Relaxed point defects in TeVNaO6 (Ima2)

Each is one defect in a periodic cell, named by the atoms that it adds and removes. Nearby atoms may have rearranged, and its site needn't be the most stable one. Unless it was free, the lattice is the bulk crystal's, which may come from another functional.

One O vacancy (Na8O47Te8V8), relaxed in r2SCAN+U:
71
Lattice="-7.0221 7.8986 0 -7.0221 -7.8986 0 21.0662 0 9.3943" pbc="T T T"
O -5.392 -0.808 0.036
Te -10.646 -0.044 0.032
Te -3.605 -0.048 0.048
O -1.92 0.834 0.035
Te -0.047 -0.014 0.114
Te -7.128 0.064 0.051
O -8.924 0.862 0.17
O -0.69 -1.725 1.119
O -4.482 -6.582 1.21
O -7.642 -1.328 1.279
O -3.263 -1.317 1.409
O -4.102 1.283 1.352
O -6.708 1.214 1.484
O -3.231 6.794 1.548
Na -5.261 -1.977 2.443
Na -1.967 1.923 2.442
Na 1.77 -2.017 2.479
V -1.726 -1.707 2.509
Na -1.598 -6.049 2.661
V -5.288 1.545 2.712
V -1.771 6.273 2.662
V 1.923 1.583 2.853
O -1.565 -0.247 3.15
O 0.534 2.664 3.189
O -3.025 -2.942 3.255
O 4.014 -2.868 3.268
O -0.379 5.129 3.299
O 0.47 -5.141 3.365
O -0.397 -2.672 3.448
O 3.067 -5.292 3.471
O 1.707 0.152 3.528
O 5.328 -0.366 3.624
O -5.298 0.201 3.559
O 3.251 2.432 3.597
O 1.832 4.686 4.625
O 5.341 -4.83 4.677
O 1.845 -3.105 4.734
Te 0.05 3.923 4.686
Te 3.571 -3.989 4.757
Te 3.62 3.949 4.795
Te 7.103 3.983 4.768
O 5.365 3.121 4.857
O 7.581 -5.331 5.921
O 4.097 -2.594 5.948
O 11.057 -2.543 5.994
O 7.595 2.668 6.042
O 6.706 -2.731 6.065
O 6.69 5.237 6.13
O 10.229 2.745 6.175
O 3.173 2.783 6.203
Na 8.771 -2.006 7.137
Na 5.277 2.011 7.236
Na 8.771 5.906 7.182
V 5.293 -2.289 7.321
Na 12.229 2.074 7.251
V 8.733 -5.521 7.379
V 12.328 -2.334 7.359
V 8.768 2.395 7.435
O 6.511 -1.031 7.946
O 13.57 -1.09 7.985
O 10.094 1.153 7.999
O 16.936 1.165 8.04
O 10.903 6.622 8.063
O 8.71 -4.173 8.214
O 12.345 -3.686 8.192
O 11.03 -1.327 8.18
O 7.487 1.409 8.199
O 14.334 1.402 8.159
O 12.334 4.294 8.2
O 8.812 3.755 8.263
O 8.763 -0.977 9.289
